Relaxed point defects in ZnBeSe2 (Pmn21)

Each is one defect in a periodic cell, named by the atoms that it adds and removes. Nearby atoms may have rearranged, and its site needn't be the most stable one. Unless it was free, the lattice is the bulk crystal's, which may come from another functional.

One Zn vacancy (Be48Se96Zn47, charge -2), relaxed in r2SCAN:
191
Lattice="-7.6062 0 6.2814 7.6062 0 6.2814 0 39.9109 0" pbc="T T T"
Zn -0.001 7.534 0.014
Be -0.001 33.49 0.022
Se -0.004 0.744 2.215
Se -1.902 10.615 2.245
Se 1.899 10.615 2.245
Se 0 14.141 2.224
Se 0 20.349 2.234
Se -1.902 23.856 2.213
Se 1.902 23.856 2.214
Se -1.902 30.053 2.25
Se 1.902 30.053 2.25
Se 0 33.526 2.253
Se -1.893 4.341 2.422
Se 1.886 4.342 2.424
Se -1.902 17.256 2.428
Se 1.901 17.256 2.428
Se 0 26.962 2.435
Se -1.909 37.077 2.435
Se 1.908 37.076 2.435
Se -0.003 7.507 2.463
Be -0.001 9.629 3.105
Zn -1.901 12.878 3.113
Zn 1.901 12.879 3.113
Be 0 16.177 3.101
Be -1.901 19.391 3.08
Be 1.902 19.391 3.08
Zn 0 22.642 3.109
Be -1.902 25.913 3.106
Be 1.902 25.913 3.106
Be 0 29.126 3.087
Zn -0.003 2.922 3.16
Zn -3.799 3.037 3.188
Zn 3.792 3.038 3.186
Be -1.902 6.41 3.162
Be 1.897 6.411 3.163
Zn -1.9 32.369 3.16
Zn 1.9 32.369 3.16
Zn -3.801 35.828 3.173
Zn 0 35.835 3.155
Zn 3.801 35.828 3.173
Zn -1.812 39.48 3.167
Zn 1.805 39.481 3.167
Se -5.704 6.386 5.391
Se -1.905 6.378 5.392
Se 1.902 6.378 5.393
Se 5.701 6.387 5.391
Se -3.803 9.856 5.392
Se -0.001 9.852 5.392
Se 3.801 9.856 5.392
Se -3.803 16.054 5.357
Se 0 16.054 5.358
Se 3.803 16.054 5.357
Se -5.705 19.563 5.373
Se -1.902 19.563 5.373
Se 1.901 19.563 5.373
Se 5.705 19.563 5.373
Se -5.705 25.77 5.363
Se -1.901 25.77 5.363
Se 1.901 25.77 5.363
Se 5.705 25.77 5.363
Se -3.802 29.293 5.383
Se 0 29.293 5.383
Se 3.802 29.294 5.383
Se -3.821 2.837 5.588
Se -0.003 2.847 5.571
Se 3.813 2.838 5.586
Se -5.705 12.947 5.577
Se -1.901 12.946 5.577
Se 1.9 12.946 5.577
Se 5.704 12.947 5.577
Se -3.803 22.653 5.569
Se 0 22.652 5.569
Se 3.803 22.652 5.57
Se -5.705 32.395 5.604
Se -1.902 32.396 5.606
Se 1.903 32.395 5.606
Se 5.704 32.394 5.605
Se -3.802 35.555 5.57
Se -0.001 35.56 5.564
Se 3.801 35.556 5.57
Se -5.879 39.226 5.647
Se -1.914 39.19 5.561
Se 1.91 39.189 5.561
Se 5.872 39.226 5.648
Be -5.705 10.78 6.23
Be -1.902 10.779 6.23
Be 1.9 10.779 6.23
Be 5.703 10.78 6.23
Be -3.803 13.993 6.249
Be -0.001 13.994 6.249
Be 3.802 13.993 6.249
Zn -5.705 17.267 6.248
Zn -1.902 17.267 6.248
Zn 1.902 17.267 6.248
Zn 5.704 17.267 6.248
Be -3.803 20.515 6.221
Be 0 20.515 6.221
Be 3.803 20.515 6.221
Be -5.705 23.73 6.239
Be -1.901 23.73 6.238
Be 1.901 23.73 6.239
Be 5.705 23.73 6.238
Be -5.704 30.273 6.244
Be -1.901 30.272 6.245
Be 1.901 30.272 6.245
Be 5.704 30.272 6.244
Zn -3.912 0.447 6.308
Zn 3.905 0.448 6.307
Zn -5.789 4.066 6.285
Zn -1.913 4.078 6.317
Zn 1.907 4.079 6.316
Zn 5.781 4.067 6.284
Zn -3.805 7.535 6.3
Zn -0.001 7.528 6.298
Zn 3.803 7.535 6.3
Zn -3.803 27.027 6.252
Zn 0 27.027 6.253
Zn 3.803 27.027 6.252
Be -3.805 33.481 6.307
Be 0.001 33.483 6.305
Be 3.805 33.482 6.307
Zn -1.902 36.891 6.32
Zn 1.901 36.89 6.321
Zn -5.682 36.958 6.282
Zn 5.681 36.959 6.283
Zn -0.001 0.521 6.353
Se -1.904 10.615 8.527
Se 1.901 10.615 8.527
Se -3.803 14.14 8.506
Se 0 14.14 8.506
Se 3.803 14.14 8.506
Se -3.803 20.349 8.515
Se 0 20.349 8.516
Se 3.803 20.349 8.515
Se -1.902 23.856 8.495
Se 1.902 23.856 8.495
Se -1.901 30.053 8.531
Se 1.901 30.053 8.532
Se -3.804 33.522 8.535
Se 0 33.527 8.533
Se 3.803 33.522 8.535
Se -3.79 0.727 8.713
Se -0.003 0.746 8.715
Se 3.785 0.728 8.712
Se -1.898 4.352 8.71
Se 1.893 4.352 8.71
Se -3.808 7.511 8.745
Se -0.002 7.512 8.743
Se 3.803 7.511 8.745
Se -1.902 17.256 8.709
Se 1.901 17.256 8.709
Se -3.803 26.963 8.716
Se 0 26.962 8.717
Se 3.803 26.963 8.716
Se -1.897 37.076 8.718
Se 1.897 37.076 8.718
Be -1.907 6.428 9.447
Be 1.902 6.428 9.447
Be -3.807 9.632 9.387
Be -0.002 9.633 9.386
Be 3.804 9.632 9.387
Zn -1.902 12.879 9.395
Zn 1.901 12.878 9.395
Be -3.803 16.177 9.382
Be 0 16.177 9.382
Be 3.803 16.177 9.382
Be -1.902 19.391 9.361
Be 1.902 19.391 9.361
Zn -3.803 22.642 9.39
Zn 0 22.642 9.39
Zn 3.803 22.642 9.39
Be -1.902 25.913 9.387
Be 1.902 25.913 9.387
Be -3.803 29.126 9.368
Be 0 29.126 9.369
Be 3.803 29.126 9.368
Zn -1.9 32.369 9.441
Zn 1.9 32.369 9.441
Zn 0 35.823 9.473
Zn -0.002 3.051 9.566
Zn -1.904 39.415 9.591
Zn 1.898 39.416 9.59
Se 0 16.054 11.639
Se -0.001 9.858 11.672
Se 0.001 29.294 11.665
Se -0.004 2.739 11.904
Se 0 22.653 11.85
Se -0.001 35.562 11.864
Be 0 13.993 12.53
Be 0 20.516 12.503
Zn 0 27.028 12.534

One Zn vacancy (Be48Se96Zn47, charge -1, atomic moments summing to 0.7 μB), relaxed in r2SCAN:
191
Lattice="-7.6062 0 6.2814 7.6062 0 6.2814 0 39.9109 0" pbc="T T T"
Zn -0.001 7.549 0.018
Be 0 33.488 0.026
Se -1.903 10.599 2.244
Se 1.9 10.599 2.244
Se 0 14.127 2.226
Se 0 20.349 2.23
Se -1.902 23.861 2.213
Se 1.901 23.862 2.213
Se -0.001 0.726 2.27
Se -1.902 30.067 2.251
Se 1.901 30.067 2.251
Se 0 33.539 2.26
Se -1.907 4.338 2.417
Se 1.902 4.338 2.417
Se -1.902 17.254 2.429
Se 1.901 17.254 2.43
Se 0 26.975 2.433
Se -1.909 37.065 2.426
Se 1.907 37.065 2.426
Se -0.002 7.495 2.466
Zn -0.002 2.984 3.118
Be -0.002 9.633 3.106
Zn -1.902 12.88 3.114
Zn 1.901 12.879 3.114
Be 0 16.176 3.098
Be -1.902 19.394 3.08
Be 1.901 19.395 3.08
Zn 0 22.64 3.108
Be -1.901 25.914 3.103
Be 1.901 25.915 3.103
Be 0 29.126 3.091
Zn -1.862 39.418 3.136
Zn 1.859 39.418 3.135
Zn -3.804 3.045 3.187
Zn 3.8 3.045 3.187
Be -1.902 6.422 3.165
Be 1.898 6.422 3.165
Zn -1.902 32.358 3.163
Zn 1.901 32.359 3.163
Zn -3.809 35.82 3.177
Zn -0.001 35.819 3.165
Zn 3.808 35.821 3.177
Se -5.706 6.375 5.391
Se -1.903 6.361 5.398
Se 1.9 6.36 5.398
Se 5.703 6.375 5.392
Se -3.804 9.838 5.396
Se -0.001 9.838 5.395
Se 3.801 9.838 5.396
Se -3.803 16.045 5.354
Se -0.001 16.045 5.354
Se 3.802 16.045 5.354
Se -5.705 19.557 5.373
Se -1.902 19.557 5.373
Se 1.901 19.557 5.373
Se 5.705 19.557 5.374
Se -5.704 25.779 5.36
Se -1.902 25.779 5.36
Se 1.902 25.779 5.36
Se 5.704 25.779 5.36
Se -3.804 29.306 5.384
Se 0.001 29.306 5.386
Se 3.803 29.305 5.384
Se -0.002 2.826 5.536
Se -1.909 39.201 5.545
Se 1.905 39.201 5.544
Se -3.818 2.838 5.586
Se 3.813 2.838 5.585
Se -5.705 12.935 5.577
Se -1.902 12.934 5.577
Se 1.9 12.935 5.577
Se 5.703 12.935 5.577
Se -3.803 22.657 5.569
Se 0 22.656 5.568
Se 3.803 22.657 5.569
Se -5.704 32.414 5.608
Se -1.903 32.414 5.608
Se 1.901 32.415 5.608
Se 5.704 32.415 5.607
Se -3.804 35.579 5.577
Se 0 35.58 5.575
Se 3.802 35.578 5.577
Se -5.876 39.241 5.666
Se 5.872 39.241 5.665
Be -5.705 10.781 6.231
Be -1.903 10.78 6.231
Be 1.9 10.78 6.232
Be 5.703 10.781 6.231
Be -3.803 13.992 6.249
Be -0.001 13.992 6.249
Be 3.802 13.992 6.249
Zn -5.705 17.264 6.249
Zn -1.902 17.264 6.25
Zn 1.901 17.264 6.25
Zn 5.704 17.264 6.249
Be -3.803 20.514 6.218
Be 0 20.514 6.219
Be 3.803 20.514 6.218
Be -5.705 23.731 6.238
Be -1.902 23.73 6.238
Be 1.901 23.73 6.238
Be 5.705 23.731 6.238
Be -5.705 30.273 6.243
Be -1.902 30.272 6.243
Be 1.903 30.273 6.243
Be 5.704 30.274 6.243
Zn -3.897 0.472 6.298
Zn -0.001 0.525 6.347
Zn 3.893 0.471 6.297
Zn -5.791 4.083 6.273
Zn -1.904 4.084 6.313
Zn 1.901 4.084 6.314
Zn 5.785 4.084 6.272
Zn -3.805 7.544 6.301
Zn -0.001 7.544 6.3
Zn 3.802 7.544 6.301
Zn -3.803 27.023 6.253
Zn 0 27.022 6.252
Zn 3.803 27.022 6.253
Be -3.805 33.484 6.311
Be -0.001 33.482 6.31
Be 3.804 33.484 6.311
Zn -5.694 36.948 6.277
Zn -1.902 36.894 6.317
Zn 1.901 36.894 6.317
Zn 5.691 36.949 6.277
Se -1.903 10.599 8.526
Se 1.901 10.6 8.526
Se -3.804 14.127 8.506
Se -0.001 14.127 8.507
Se 3.803 14.127 8.507
Se -3.803 20.349 8.511
Se 0 20.349 8.512
Se 3.803 20.35 8.511
Se -1.902 23.861 8.494
Se 1.902 23.861 8.494
Se -1.901 30.066 8.533
Se 1.901 30.066 8.532
Se -3.803 33.542 8.542
Se 0 33.54 8.539
Se 3.802 33.541 8.542
Se -3.776 0.723 8.715
Se 3.773 0.722 8.715
Se -0.003 0.751 8.72
Se -1.883 4.332 8.719
Se 1.88 4.332 8.719
Se -3.806 7.498 8.746
Se -0.003 7.5 8.743
Se 3.802 7.497 8.746
Se -1.902 17.254 8.711
Se 1.901 17.254 8.711
Se -3.803 26.974 8.716
Se 0 26.974 8.715
Se 3.803 26.974 8.716
Se -1.898 37.098 8.722
Se 1.897 37.098 8.722
Be -1.905 6.432 9.445
Be 1.9 6.432 9.445
Be -3.805 9.635 9.388
Be -0.001 9.637 9.387
Be 3.802 9.634 9.388
Zn -1.902 12.88 9.396
Zn 1.901 12.88 9.396
Be -3.804 16.176 9.38
Be -0.001 16.176 9.379
Be 3.803 16.176 9.38
Be -1.902 19.395 9.361
Be 1.902 19.395 9.361
Zn -3.803 22.64 9.389
Zn 0 22.64 9.389
Zn 3.803 22.64 9.389
Be -1.901 25.914 9.385
Be 1.901 25.914 9.385
Be -3.803 29.126 9.371
Be 0 29.125 9.372
Be 3.803 29.126 9.371
Zn -1.901 32.358 9.445
Zn 1.901 32.357 9.445
Zn 0 35.814 9.463
Zn -0.002 3.05 9.597
Zn -1.889 39.406 9.586
Zn 1.884 39.407 9.586
Se 0 16.045 11.635
Se -0.001 9.844 11.676
Se -0.001 29.305 11.667
Se 0 22.656 11.85
Se -0.003 2.704 11.946
Se -0.002 35.576 11.857
Be -0.001 13.992 12.531
Be 0 20.514 12.5
Zn 0 27.022 12.533

One Be vacancy (Be47Se96Zn48, charge -2), relaxed in r2SCAN:
191
Lattice="-7.6062 0 6.2814 7.6062 0 6.2814 0 39.9109 0" pbc="T T T"
Zn 0 0.501 0.049
Zn 0 7.571 0.019
Se -1.902 10.632 2.248
Se 1.902 10.632 2.249
Se 0 14.143 2.221
Se 0 20.338 2.227
Se -1.901 23.853 2.209
Se 1.901 23.851 2.21
Se -1.907 30.068 2.246
Se 1.907 30.066 2.246
Se 0.002 33.51 2.158
Se 0 0.737 2.444
Se -1.9 4.368 2.438
Se 1.899 4.369 2.438
Se -1.902 17.254 2.43
Se 1.902 17.254 2.43
Se 0.001 26.969 2.428
Se -1.877 37.037 2.416
Se 1.877 37.036 2.416
Se 0 7.528 2.465
Be 0 9.665 3.104
Zn -1.902 12.919 3.118
Zn 1.902 12.919 3.118
Be 0 16.195 3.101
Be -1.902 19.407 3.079
Be 1.902 19.407 3.078
Zn -0.001 22.654 3.103
Be -1.899 25.932 3.098
Be 1.899 25.931 3.098
Be -0.001 29.154 3.069
Zn -3.801 3.039 3.186
Zn 0 3.033 3.187
Zn 3.802 3.039 3.186
Be -1.901 6.457 3.166
Be 1.901 6.457 3.166
Zn -1.828 32.413 3.163
Zn 1.829 32.411 3.162
Zn -0.001 35.633 3.175
Zn -3.788 35.748 3.156
Zn 3.789 35.748 3.155
Zn -1.901 39.304 3.174
Zn 1.902 39.303 3.175
Se -5.705 6.404 5.394
Se -1.9 6.405 5.394
Se 1.9 6.405 5.394
Se 5.705 6.404 5.394
Se -3.803 9.866 5.395
Se 0 9.868 5.394
Se 3.803 9.866 5.395
Se -3.803 16.051 5.356
Se 0 16.052 5.356
Se 3.803 16.051 5.356
Se -5.705 19.555 5.374
Se -1.902 19.554 5.374
Se 1.903 19.553 5.374
Se 5.705 19.555 5.374
Se -5.711 25.771 5.358
Se -1.897 25.759 5.355
Se 1.898 25.76 5.354
Se 5.711 25.77 5.358
Se -3.78 29.268 5.377
Se 0.001 29.289 5.375
Se 3.779 29.269 5.376
Se -3.801 2.875 5.585
Se 0 2.861 5.588
Se 3.801 2.876 5.586
Se -5.705 12.951 5.578
Se -1.902 12.952 5.578
Se 1.901 12.952 5.578
Se 5.705 12.951 5.578
Se 0 22.644 5.562
Se -3.804 22.652 5.563
Se 3.803 22.652 5.563
Se -5.639 32.376 5.598
Se -1.874 32.394 5.616
Se 1.875 32.395 5.613
Se 5.64 32.375 5.599
Se -3.81 35.55 5.556
Se 0.001 35.552 5.588
Se 3.81 35.55 5.555
Se -5.695 39.195 5.58
Se -1.905 39.173 5.574
Se 1.905 39.174 5.575
Se 5.695 39.194 5.58
Be -5.704 10.808 6.234
Be -1.902 10.808 6.234
Be 1.902 10.808 6.234
Be 5.704 10.808 6.234
Be -3.803 14.013 6.246
Be 0 14.013 6.247
Be 3.803 14.012 6.246
Be -3.804 20.531 6.218
Be 0 20.526 6.219
Be 3.804 20.531 6.218
Be -5.707 23.749 6.234
Be -1.899 23.74 6.234
Be 1.899 23.741 6.235
Be 5.707 23.747 6.233
Zn -3.799 27.032 6.247
Zn 0 27.04 6.248
Zn 3.799 27.032 6.247
Be -5.659 30.311 6.22
Be -1.899 30.263 6.243
Be 1.899 30.265 6.244
Be 5.66 30.309 6.219
Zn -3.798 0.515 6.33
Zn 0 0.492 6.331
Zn 3.799 0.515 6.33
Zn -5.706 4.129 6.317
Zn -1.898 4.13 6.316
Zn 1.898 4.131 6.316
Zn 5.706 4.129 6.317
Zn -3.803 7.57 6.301
Zn 0 7.573 6.301
Zn 3.803 7.57 6.301
Zn -5.704 17.281 6.253
Zn -1.902 17.28 6.253
Zn 1.902 17.281 6.253
Zn 5.704 17.281 6.253
Be -3.812 33.381 6.275
Be 3.813 33.382 6.274
Zn -5.768 36.794 6.283
Zn -1.917 36.791 6.318
Zn 1.918 36.792 6.317
Zn 5.769 36.794 6.282
Be 0.001 33.426 6.353
Se -1.901 10.632 8.53
Se 1.901 10.632 8.53
Se -3.803 14.144 8.502
Se 0 14.143 8.503
Se 3.803 14.144 8.502
Se -3.803 20.341 8.509
Se 0 20.339 8.51
Se 3.803 20.341 8.509
Se -1.901 23.854 8.491
Se 1.901 23.853 8.492
Se -1.903 30.049 8.52
Se 1.904 30.047 8.521
Se -3.809 33.517 8.514
Se 3.809 33.517 8.513
Se 0 33.504 8.563
Se -3.809 0.745 8.722
Se 0 0.745 8.72
Se 3.809 0.745 8.722
Se -1.902 4.368 8.718
Se 1.902 4.368 8.718
Se -3.803 7.528 8.746
Se 0 7.527 8.747
Se 3.803 7.528 8.746
Se -1.902 17.254 8.712
Se 1.902 17.254 8.712
Se -3.805 26.962 8.709
Se 0 26.965 8.71
Se 3.805 26.961 8.709
Se -1.903 37.057 8.701
Se 1.904 37.057 8.7
Be -1.902 6.457 9.448
Be 1.902 6.457 9.448
Be -3.803 9.664 9.386
Be 0 9.664 9.386
Be 3.803 9.664 9.386
Zn -1.902 12.919 9.399
Zn 1.902 12.919 9.399
Be -3.803 16.195 9.383
Be 0 16.195 9.382
Be 3.803 16.195 9.382
Be -1.902 19.407 9.36
Be 1.902 19.407 9.36
Zn -3.802 22.658 9.385
Zn 0 22.656 9.384
Zn 3.803 22.658 9.385
Be -1.903 25.933 9.385
Be 1.903 25.933 9.385
Be -3.814 29.144 9.366
Be 0 29.147 9.375
Be 3.816 29.143 9.366
Zn 0 3.039 9.469
Zn -1.939 32.348 9.509
Zn 1.94 32.348 9.508
Zn 0.001 35.76 9.521
Zn -1.905 39.333 9.468
Zn 1.905 39.333 9.468
Se 0 16.052 11.637
Se 0 9.866 11.676
Se 0.001 29.318 11.658
Se 0.001 22.652 11.843
Se 0 2.869 11.868
Se 0 35.529 11.86
Be 0 14.013 12.528
Be 0 20.532 12.5
Zn 0 27.075 12.526

One Be vacancy (Be47Se96Zn48, charge -1, atomic moments summing to 0.7 μB), relaxed in r2SCAN:
191
Lattice="-7.6062 0 6.2814 7.6062 0 6.2814 0 39.9109 0" pbc="T T T"
Zn 0 0.526 0.037
Zn 0 7.577 0.02
Se 0 14.142 2.22
Se 0 20.348 2.225
Se -1.901 23.861 2.208
Se 1.901 23.862 2.208
Se -1.908 30.05 2.249
Se 1.908 30.05 2.249
Se 0 33.51 2.212
Se -1.901 10.627 2.251
Se 1.901 10.627 2.251
Se 0 0.734 2.435
Se -1.9 4.357 2.434
Se 1.901 4.357 2.434
Se -1.902 17.256 2.429
Se 1.902 17.256 2.428
Se 0 26.974 2.433
Se -1.899 37.047 2.411
Se 1.899 37.047 2.411
Se 0 7.518 2.465
Be 0 9.664 3.104
Zn -1.902 12.921 3.119
Zn 1.902 12.921 3.119
Be 0 16.194 3.1
Be -1.902 19.406 3.076
Be 1.902 19.406 3.076
Zn 0 22.647 3.102
Be -1.902 25.924 3.097
Be 1.902 25.924 3.097
Be 0 29.13 3.085
Zn -1.874 32.348 3.14
Zn 1.875 32.348 3.14
Zn 0 35.719 3.137
Zn -3.802 3.049 3.185
Zn 0 3.046 3.185
Zn 3.802 3.049 3.185
Be -1.901 6.458 3.166
Be 1.901 6.458 3.166
Zn -3.798 35.754 3.158
Zn 3.799 35.754 3.158
Zn -1.9 39.334 3.176
Zn 1.901 39.334 3.175
Se -5.705 6.398 5.393
Se -1.9 6.398 5.394
Se 1.9 6.398 5.393
Se 5.705 6.398 5.393
Se -3.803 9.86 5.395
Se 0 9.861 5.395
Se 3.803 9.86 5.395
Se -3.803 16.052 5.355
Se 0 16.053 5.355
Se 3.803 16.052 5.355
Se -5.705 19.561 5.37
Se -1.902 19.56 5.37
Se 1.902 19.56 5.37
Se 5.705 19.561 5.37
Se -5.709 25.779 5.356
Se -1.898 25.77 5.353
Se 1.898 25.769 5.353
Se 5.709 25.779 5.355
Se -3.779 29.273 5.386
Se 0 29.289 5.387
Se 3.779 29.272 5.386
Se -3.801 2.868 5.582
Se 0 2.857 5.583
Se 3.801 2.868 5.582
Se -5.705 12.947 5.578
Se -1.901 12.947 5.578
Se 1.901 12.947 5.578
Se 5.705 12.947 5.578
Se -3.804 22.66 5.561
Se 0 22.654 5.562
Se 3.804 22.66 5.561
Se -5.635 32.38 5.639
Se -1.868 32.4 5.601
Se 1.868 32.399 5.601
Se 5.636 32.381 5.639
Se 0 35.543 5.555
Se -3.81 35.55 5.56
Se 3.811 35.551 5.56
Se -5.7 39.183 5.573
Se -1.904 39.162 5.574
Se 1.904 39.162 5.574
Se 5.7 39.184 5.573
Be -5.704 10.806 6.237
Be -1.902 10.806 6.237
Be 1.902 10.806 6.237
Be 5.704 10.806 6.237
Be -3.803 14.011 6.245
Be 0 14.011 6.246
Be 3.803 14.011 6.245
Be -3.804 20.527 6.214
Be 0 20.523 6.215
Be 3.804 20.527 6.214
Be -5.707 23.742 6.233
Be -1.9 23.736 6.233
Be 1.9 23.735 6.233
Be 5.707 23.742 6.233
Be -5.663 30.285 6.228
Be -1.895 30.256 6.243
Be 1.896 30.256 6.243
Be 5.664 30.286 6.228
Zn -3.802 0.53 6.321
Zn 0 0.514 6.321
Zn 3.802 0.53 6.32
Zn -5.705 4.14 6.314
Zn -1.899 4.14 6.313
Zn 1.899 4.141 6.313
Zn 5.705 4.14 6.314
Zn -3.803 7.576 6.302
Zn 0 7.579 6.302
Zn 3.803 7.576 6.302
Zn -5.704 17.279 6.252
Zn -1.902 17.279 6.252
Zn 1.902 17.279 6.252
Zn 5.704 17.279 6.252
Zn -3.799 27.011 6.253
Zn 0 27.017 6.255
Zn 3.799 27.011 6.253
Be -3.798 33.395 6.271
Be 0 33.434 6.328
Be 3.798 33.395 6.271
Zn -5.776 36.814 6.269
Zn -1.913 36.806 6.311
Zn 1.913 36.806 6.311
Zn 5.777 36.814 6.269
Se -1.901 10.627 8.532
Se 1.901 10.627 8.532
Se -3.803 14.143 8.501
Se 0 14.142 8.501
Se 3.803 14.143 8.501
Se -3.803 20.348 8.506
Se 0 20.347 8.507
Se 3.803 20.348 8.506
Se -1.901 23.862 8.49
Se 1.901 23.862 8.49
Se -1.901 30.071 8.535
Se 1.901 30.071 8.535
Se -3.788 33.51 8.529
Se 3.79 33.51 8.529
Se 0 33.526 8.561
Se -3.808 0.739 8.715
Se 0 0.738 8.714
Se 3.808 0.739 8.715
Se -1.902 4.357 8.715
Se 1.902 4.357 8.715
Se -3.803 7.518 8.746
Se 0 7.517 8.747
Se 3.803 7.518 8.746
Se -1.901 17.257 8.71
Se 1.901 17.257 8.71
Se -3.801 26.972 8.712
Se 0 26.979 8.714
Se 3.802 26.972 8.712
Se -1.892 37.052 8.708
Se 1.893 37.051 8.708
Be -1.902 6.458 9.448
Be 1.902 6.458 9.448
Be -3.803 9.665 9.386
Be 0 9.664 9.386
Be 3.803 9.664 9.386
Zn -1.902 12.921 9.4
Zn 1.902 12.921 9.4
Be -3.803 16.195 9.382
Be 0 16.194 9.382
Be 3.803 16.194 9.382
Be -1.902 19.406 9.357
Be 1.902 19.406 9.357
Zn -3.803 22.648 9.383
Zn 0 22.647 9.384
Zn 3.803 22.648 9.382
Be -1.901 25.925 9.383
Be 1.901 25.925 9.383
Be -3.805 29.13 9.375
Be 0 29.138 9.384
Be 3.805 29.13 9.375
Zn 0 3.049 9.465
Zn -1.905 32.346 9.524
Zn 1.906 32.347 9.524
Zn 0 35.779 9.541
Zn -1.904 39.352 9.462
Zn 1.905 39.353 9.462
Se 0 16.053 11.636
Se 0 9.86 11.677
Se 0 29.312 11.669
Se 0 22.66 11.843
Se 0 2.867 11.863
Se 0 35.495 11.895
Be 0 14.011 12.527
Be 0 20.527 12.496
Zn 0 27.043 12.531
